Relaxed structures from a DFT study of these cases:
- interstitial O in Au (Fm-3m)
- a neutral Au vacancy in Au (Fm-3m)
- O trapped at a vacancy in Au (Fm-3m)
- O migration by the interstitial mechanism in Au (Fm-3m)

They can include metastable forms, forms that only their symmetry keeps from distorting, and reference structures, such as a clean host or a free molecule. Many lattices were held, and may come from another functional. Learned potentials proposed many of the starting structures, and made any amorphous part.

A supercell (108 Au and 1 O atoms), relaxed in r2SCAN:
109
Lattice="0 -12.3806 0 -12.3806 0 0 0 0 -12.3806" pbc="T T T"
Au -12.368 -12.368 -12.368
Au -6.202 -6.203 -12.369
Au -8.044 -10.522 -10.522
Au -10.523 -8.046 -10.525
Au -4.125 -10.321 -10.321
Au -0.007 -10.314 -10.315
Au -6.182 -8.256 -10.314
Au -2.065 -8.25 -10.321
Au -8.256 -6.181 -10.316
Au -4.118 -6.186 -10.324
Au -0.081 -6.108 -10.326
Au -10.321 -4.125 -10.321
Au -6.186 -4.119 -10.324
Au -2.082 -4.108 -10.325
Au -8.249 -2.065 -10.321
Au -4.107 -2.083 -10.325
Au -0.004 -2.071 -10.324
Au -6.106 -0.083 -10.327
Au -10.313 -0.007 -10.316
Au -2.071 -0.004 -10.324
O -9.285 -9.284 -9.285
Au -6.181 -10.315 -8.256
Au -2.064 -10.32 -8.25
Au -0.006 -8.256 -8.257
Au -4.125 -8.25 -8.25
Au -10.315 -6.181 -8.257
Au -10.321 -2.065 -8.25
Au -8.255 -0.009 -8.256
Au -2.071 -6.187 -8.248
Au -6.106 -6.106 -8.244
Au -8.25 -4.124 -8.25
Au -4.106 -4.107 -8.246
Au -0.004 -4.119 -8.248
Au -6.186 -2.072 -8.248
Au -2.082 -2.082 -8.247
Au -0.082 -0.082 -8.245
Au -4.118 -0.005 -8.247
Au -10.522 -10.525 -8.049
Au -8.047 -8.043 -8.049
Au -6.202 -12.369 -6.202
Au -8.256 -10.314 -6.183
Au -4.119 -10.323 -6.186
Au -10.313 -8.257 -6.183
Au -2.07 -8.248 -6.187
Au -12.368 -6.203 -6.203
Au -4.103 -6.173 -6.172
Au -10.324 -4.119 -6.186
Au -6.172 -4.103 -6.172
Au -2.058 -4.132 -6.183
Au -8.248 -2.071 -6.186
Au -4.131 -2.059 -6.183
Au -0.018 -2.087 -6.173
Au -2.086 -0.018 -6.173
Au -0.079 -10.326 -6.11
Au -6.11 -8.245 -6.11
Au -8.245 -6.107 -6.107
Au -10.326 -0.081 -6.109
Au -10.321 -10.321 -4.125
Au -6.186 -10.323 -4.12
Au -2.082 -10.324 -4.109
Au -8.25 -8.25 -4.126
Au -4.109 -8.247 -4.109
Au -0.004 -8.248 -4.12
Au -10.324 -6.187 -4.119
Au -6.172 -6.173 -4.103
Au -2.058 -6.184 -4.132
Au -8.247 -4.108 -4.107
Au -4.12 -4.122 -4.121
Au -0.007 -4.132 -4.132
Au -10.325 -2.082 -4.109
Au -6.184 -2.058 -4.132
Au -2.07 -2.07 -4.121
Au -8.248 -0.004 -4.119
Au -4.132 -0.007 -4.132
Au -0.018 -0.018 -4.104
Au -8.25 -10.321 -2.065
Au -4.108 -10.325 -2.083
Au -0.004 -10.324 -2.072
Au -10.321 -8.251 -2.065
Au -6.186 -8.248 -2.071
Au -2.082 -8.248 -2.083
Au -8.248 -6.187 -2.071
Au -4.132 -6.184 -2.059
Au -0.018 -6.173 -2.087
Au -10.325 -4.108 -2.083
Au -6.184 -4.132 -2.059
Au -2.07 -4.121 -2.07
Au -8.247 -2.082 -2.082
Au -4.121 -2.07 -2.07
Au -0.007 -2.058 -2.059
Au -10.323 -0.004 -2.071
Au -6.173 -0.018 -2.087
Au -2.058 -0.007 -2.059
Au -6.109 -10.327 -0.081
Au -0.082 -8.246 -0.083
Au -10.327 -6.109 -0.082
Au -8.245 -0.08 -0.081
Au -10.314 -10.314 -0.007
Au -2.072 -10.324 -0.004
Au -8.256 -8.256 -0.007
Au -4.119 -8.248 -0.004
Au -2.086 -6.173 -0.018
Au -8.248 -4.119 -0.005
Au -4.131 -4.132 -0.008
Au -0.018 -4.104 -0.018
Au -10.323 -2.071 -0.004
Au -6.173 -2.087 -0.019
Au -2.058 -2.058 -0.007
Au -4.103 -0.018 -0.019

A supercell (107 Au and 1 O atoms), relaxed in r2SCAN:
108
Lattice="0 -12.3806 0 -12.3806 0 0 0 0 -12.3806" pbc="T T T"
Au -2.001 -10.38 -12.362
O -11.647 -0.735 -11.647
Au -6.185 -12.373 -10.318
Au -2.06 -12.379 -10.336
Au -8.213 -10.272 -10.32
Au -4.112 -10.316 -10.322
Au -0.003 -10.322 -10.336
Au -10.312 -8.254 -10.312
Au -2.065 -8.269 -10.322
Au -6.175 -8.246 -10.313
Au -8.256 -6.183 -10.32
Au -4.135 -6.206 -10.313
Au -0.007 -6.196 -10.319
Au -2.109 -4.168 -10.321
Au -10.338 -4.11 -10.34
Au -6.198 -4.125 -10.32
Au -4.127 -2.069 -10.312
Au -8.27 -2.043 -10.339
Au -10.241 -12.245 -10.242
Au -0.137 -2.14 -10.243
Au -8.251 -12.363 -8.251
Au -2.056 -10.326 -8.258
Au -10.319 -6.183 -8.257
Au -6.196 -6.185 -8.251
Au -8.273 -4.109 -8.273
Au -0.018 -4.13 -8.252
Au -6.198 -2.062 -8.256
Au -10.339 -2.043 -8.271
Au -0.012 -12.37 -8.242
Au -10.32 -10.272 -8.214
Au -6.175 -10.309 -8.243
Au -4.121 -8.26 -8.246
Au -8.244 -8.239 -8.245
Au -0.002 -8.244 -8.241
Au -2.073 -6.207 -8.243
Au -4.142 -4.137 -8.245
Au -2.109 -2.061 -8.214
Au -4.138 0.001 -8.241
Au -10.318 -12.373 -6.186
Au -6.199 -12.377 -6.2
Au -2.071 -12.374 -6.176
Au -8.243 -10.309 -6.176
Au -4.116 -10.317 -6.177
Au -0.007 -10.31 -6.176
Au -6.183 -8.254 -6.183
Au -2.064 -8.265 -6.177
Au -10.313 -8.246 -6.176
Au -8.251 -6.186 -6.196
Au -4.128 -6.199 -6.183
Au -0.005 -6.182 -6.2
Au -10.32 -4.125 -6.199
Au -6.196 -4.13 -6.196
Au -2.072 -4.139 -6.175
Au -8.256 -2.062 -6.199
Au -4.135 -2.068 -6.176
Au -0.008 -2.063 -6.186
Au -10.322 -10.316 -4.113
Au -6.176 -10.317 -4.117
Au -2.045 -10.336 -4.09
Au -8.245 -8.26 -4.122
Au -4.114 -8.267 -4.114
Au -0.001 -8.252 -4.129
Au -10.313 -6.206 -4.136
Au -6.183 -6.199 -4.128
Au -2.064 -6.205 -4.117
Au -8.245 -4.137 -4.143
Au -4.121 -4.136 -4.122
Au -0.002 -4.141 -4.138
Au -10.312 -2.069 -4.128
Au -6.175 -2.068 -4.136
Au -2.065 -2.059 -4.113
Au -8.24 0.001 -4.139
Au -4.128 0.001 -4.129
Au 0 -0.001 -4.113
Au -10.335 -12.378 -2.062
Au -6.175 -12.374 -2.071
Au -8.258 -10.325 -2.057
Au -10.322 -8.269 -2.065
Au -6.176 -8.265 -2.065
Au -8.242 -6.206 -2.073
Au -4.116 -6.205 -2.065
Au -0.007 -6.206 -2.071
Au -10.32 -4.167 -2.11
Au -6.175 -4.139 -2.073
Au -2.056 -4.123 -2.056
Au -8.213 -2.061 -2.11
Au -4.112 -2.059 -2.065
Au -0.003 -2.046 -2.061
Au -12.361 -10.38 -2.002
Au -4.089 -10.336 -2.046
Au -2.045 -8.292 -2.046
Au -2.001 -0.02 -2.002
Au -10.241 -2.138 -0.137
Au -8.241 -12.369 -0.013
Au -10.335 -10.321 -0.003
Au -6.175 -10.31 -0.007
Au -4.128 -8.253 -0.001
Au 0 -8.269 0
Au -8.24 -8.243 -0.002
Au -10.318 -6.196 -0.008
Au -6.199 -6.182 -0.005
Au -2.071 -6.206 -0.007
Au -8.251 -4.13 -0.019
Au -4.138 -4.141 -0.002
Au -0.012 -4.139 -0.013
Au -6.185 -2.063 -0.008
Au -2.06 -2.046 -0.004
Au -4.112 0 0

A supercell (107 Au and 1 O atoms), relaxed in r2SCAN:
108
Lattice="0 -12.3806 0 -12.3806 0 0 0 0 -12.3806" pbc="T T T"
Au -0.001 -2.001 -10.365
Au -8.251 -10.328 -10.306
Au -4.132 -10.328 -10.304
Au 0.001 -10.319 -10.277
Au -6.191 -8.254 -10.319
Au -10.323 -8.248 -10.326
Au -2.056 -8.249 -10.324
Au -8.253 -6.185 -10.318
Au -4.127 -6.186 -10.318
Au 0 -6.169 -10.302
Au -10.326 -4.101 -10.326
Au -6.19 -4.129 -10.316
Au -2.055 -4.103 -10.325
Au -8.265 -2.069 -10.326
Au -4.116 -2.069 -10.326
Au -10.329 -0.002 -10.329
Au -6.191 -0.014 -10.313
Au -2.054 -0.002 -10.326
Au -10.305 -10.328 -8.251
Au -2.076 -10.328 -8.25
Au 0 -8.278 -8.268
Au -8.257 -8.248 -8.257
Au -4.124 -8.248 -8.256
Au -10.318 -6.186 -8.254
Au -6.19 -6.189 -8.255
Au -2.063 -6.186 -8.253
Au -8.257 -4.125 -8.257
Au -4.124 -4.126 -8.257
Au -10.326 -2.069 -8.266
Au -6.191 -2.071 -8.255
Au -2.055 -2.069 -8.265
Au 0 -0.021 -8.256
Au -6.192 -10.312 -8.25
Au 0 -4.136 -8.243
Au -8.244 -0.005 -8.244
Au -4.138 -0.005 -8.243
Au -8.252 -10.312 -6.19
Au -4.13 -10.312 -6.19
Au 0 -10.331 -6.19
Au -10.319 -8.254 -6.19
Au -2.061 -8.254 -6.19
Au -6.191 -8.244 -6.19
Au -8.255 -6.189 -6.19
Au -4.126 -6.189 -6.19
Au 0 -6.227 -6.191
Au -10.316 -4.129 -6.19
Au -6.19 -4.128 -6.19
Au -2.064 -4.129 -6.191
Au -8.255 -2.071 -6.19
Au -4.126 -2.071 -6.19
Au 0 -2.08 -6.191
Au -10.314 -0.014 -6.19
Au -6.191 -0.009 -6.19
Au -2.067 -0.013 -6.19
Au -10.305 -10.328 -4.13
Au -6.192 -10.312 -4.13
Au -2.075 -10.328 -4.129
Au 0.001 -8.279 -4.112
Au -8.257 -8.248 -4.124
Au -4.124 -8.249 -4.124
Au -10.318 -6.186 -4.127
Au -6.19 -6.189 -4.126
Au -2.062 -6.187 -4.128
Au -8.258 -4.126 -4.123
Au -4.123 -4.126 -4.124
Au 0 -4.137 -4.138
Au -10.326 -2.069 -4.115
Au -6.191 -2.072 -4.126
Au -2.055 -2.069 -4.116
Au -8.245 -0.005 -4.137
Au -4.138 -0.005 -4.137
Au 0 -0.021 -4.125
Au -8.251 -10.328 -2.075
Au -4.132 -10.329 -2.077
Au 0 -10.321 -2.102
Au -6.191 -8.254 -2.062
Au -10.324 -8.249 -2.055
Au -2.055 -8.25 -2.056
Au -8.253 -6.186 -2.063
Au -4.127 -6.187 -2.063
Au 0 -6.17 -2.078
Au -10.326 -4.102 -2.055
Au -6.19 -4.13 -2.065
Au -2.055 -4.103 -2.055
Au -8.266 -2.069 -2.055
Au -4.116 -2.069 -2.055
Au -10.328 -0.002 -2.051
Au -6.191 -0.014 -2.067
Au -2.054 -0.002 -2.054
Au -0.001 -2.002 -2.016
O -0.008 -11.332 -0.002
Au -10.281 -10.323 0
Au -6.191 -10.331 0
Au -2.106 -10.319 0.001
Au -8.268 -8.278 0
Au -4.114 -8.278 0
Au 0 -8.175 0
Au -10.302 -6.169 0
Au -6.19 -6.226 0
Au -2.078 -6.17 0
Au -8.243 -4.136 0
Au -4.137 -4.136 0
Au 0 -4.097 0
Au -6.19 -2.08 0
Au -10.365 -2.002 0
Au -2.017 -2.002 0
Au -8.256 -0.022 0
Au -4.125 -0.021 0
